Relaxed surfaces of BiLuSc2B4O12 (P1)

Miller indices refer to the conventional cell with roughly a = 6.3 Å, b = 6.3 Å, c = 6.3 Å, alpha = 103.3°, beta = 103.3°, gamma = 103.3°. A slab's termination, or an adsorbate's site, needn't be the most stable one. Unless it was free, the lattice is the bulk crystal's, which may come from another functional.

A (100) slab (8 B, 2 Bi, 2 Lu, 24 O and 4 Sc atoms), relaxed in r2SCAN with the first 19 atoms held:
40
Lattice="6.2866 0 0 1.4845 6.1255 0 0 0 26.046" pbc="T T F"
O 6.366 4.732 10.93
O 0.811 0.48 11.172
B 1.784 1.43 11.154
Bi 4.792 1.817 11.44
Sc 2.121 4.583 11.404
O 4.169 4.019 11.499
B 5.235 4.9 11.679
O 1.711 2.534 11.974
O 5.155 5.941 12.541
O 1.822 4.721 13.505
O 5.656 2.903 13.789
Sc 1.374 2.706 14.072
O 3.45 2.16 14.265
O 1.259 0.629 14.357
B 1.742 5.814 14.35
B 4.484 3.031 14.462
Lu 4.845 6.115 14.64
O 6.961 5.955 15.202
O 4.266 4.106 15.324
O 3.277 2.799 7.722
O 0.834 1.174 7.967
O 4.891 0.314 8.335
Sc 2.783 0.962 8.292
O 4.231 4.907 8.33
B 3.213 3.958 8.414
B 5.911 1.219 8.544
Lu 6.293 4.311 8.834
O 2.129 4.214 9.269
O 5.635 2.296 9.425
O 2.889 1.323 10.304
O 1.457 3.136 16.138
O 3.458 0.456 16.803
B 6.669 3.36 17.071
Sc 5.537 0.324 17.196
O 5.64 2.445 17.175
Bi 3.309 3.707 17.388
O 1.237 0.108 17.57
B 2.392 0.858 17.604
O 6.772 4.511 17.782
O 2.55 1.961 18.383

A (100) slab (8 B, 2 Bi, 2 Lu, 24 O and 4 Sc atoms), relaxed in r2SCAN with the first 19 atoms held:
40
Lattice="6.2866 0 0 1.4845 6.1255 0 0 0 26.1623" pbc="T T F"
O 1.822 4.721 10.839
O 5.656 2.903 11.122
Sc 1.374 2.706 11.405
O 3.45 2.16 11.598
O 1.259 0.629 11.69
B 1.742 5.814 11.683
B 4.484 3.031 11.796
Lu 4.845 6.115 11.973
O 6.961 5.955 12.536
O 4.266 4.106 12.657
O 1.455 3.168 13.505
O 3.451 0.43 14.149
O 5.668 2.303 14.391
B 6.64 3.254 14.373
Sc 5.492 0.281 14.623
Bi 3.362 3.64 14.659
O 2.738 5.842 14.717
B 2.32 0.597 14.898
O 6.568 4.357 15.193
O 3.069 1.516 7.773
O 6.491 4.687 8.241
O 0.975 0.475 8.429
B 1.902 1.48 8.507
Sc 2.126 4.646 8.844
Bi 4.835 1.859 8.879
O 4.232 4.145 8.894
B 5.383 4.956 8.957
O 1.67 2.567 9.346
O 5.386 6.05 9.846
O 2.228 1.654 15.745
O 5.195 0.388 16.688
O 4.139 4.539 16.935
Sc 6.184 4.473 17.175
B 5.077 1.506 17.556
O 6.107 2.444 17.57
O 1.9 4.042 17.645
B 3.009 4.887 17.71
Lu 1.974 1.803 17.846
O 3.994 1.643 18.321
O 2.97 6.001 18.441

A (001) slab (8 B, 2 Bi, 2 Lu, 24 O and 4 Sc atoms), relaxed in r2SCAN with the first 19 atoms held:
40
Lattice="6.3028 0 0 1.4349 6.1602 0 0 0 25.9716" pbc="T T F"
O 6.261 4.82 10.774
O 0.749 0.533 10.997
B 1.743 1.452 11.051
Bi 4.843 1.768 11.263
Lu 2.089 4.587 11.29
O 4.178 3.907 11.407
B 5.171 4.868 11.597
O 1.639 2.503 11.918
O 5.019 5.857 12.515
O 1.745 4.668 13.457
O 5.6 2.778 13.626
Sc 1.303 2.647 13.986
O 3.391 2.128 14.236
B 1.631 5.799 14.228
O 1.24 0.544 14.299
B 4.447 3.009 14.309
Sc 3.304 0.015 14.503
O 6.784 6.014 14.948
O 4.27 4.16 15.095
O 3.239 2.762 7.635
O 0.816 1.045 7.87
Sc 2.754 0.932 8.208
B 3.125 3.937 8.287
O 4.19 4.86 8.315
O 4.872 0.31 8.352
B 5.926 1.217 8.449
Sc 6.193 4.42 8.799
O 1.952 4.232 9.017
O 5.692 2.379 9.245
O 2.852 1.358 10.215
O 1.523 3.235 16.03
O 3.198 0.072 16.544
O 5.617 2.823 16.911
B 6.769 3.602 16.901
Lu 5.402 0.588 17.121
Bi 3.524 3.873 17.152
B 2.478 0.915 17.404
O 1.182 0.702 17.639
O 6.926 4.691 17.678
O 3.359 1.841 17.967

A (010) slab (8 B, 2 Bi, 2 Lu, 24 O and 4 Sc atoms), relaxed in r2SCAN with the first 19 atoms held:
40
Lattice="6.2866 0 0 -1.4304 6.1612 0 0 0 26.1427" pbc="T T F"
O 0.227 5.089 10.946
O 5.602 0.769 11.131
B 4.43 1.451 11.208
Sc 1.32 0.981 11.403
Bi 3.308 4.366 11.474
O 1.401 3.125 11.583
B 0.299 3.978 11.758
O 3.396 1.005 11.982
O -0.673 3.715 12.672
O 1.205 0.64 13.471
O 2.186 4.825 13.711
Lu 3.306 0.721 14.166
B 0.203 0.355 14.367
O 3.397 2.929 14.389
O 5.423 1.211 14.485
B 2.266 3.694 14.451
Sc 5.438 3.338 14.672
O 1.2 3.261 15.239
O -1.147 5.385 15.162
O 2.732 2.512 7.677
O 4.988 0.507 7.904
Lu 4.71 2.518 8.337
B 1.701 2.201 8.467
O 4.89 4.774 8.484
O 0.599 3.063 8.553
B 3.729 5.53 8.562
Sc 0.593 5.121 8.965
O 1.71 1.022 9.264
O 2.679 5.027 9.391
O 4.227 2.588 10.43
O 2.705 0.71 16.291
O 5.046 3.279 16.717
O 2.498 4.932 17.126
B 1.337 5.73 17.125
Sc 4.626 5.369 17.161
Bi 1.784 2.62 17.39
B 4.795 2.188 17.548
O 5.698 1.153 17.58
O 0.242 5.38 17.836
O 3.666 2.262 18.322
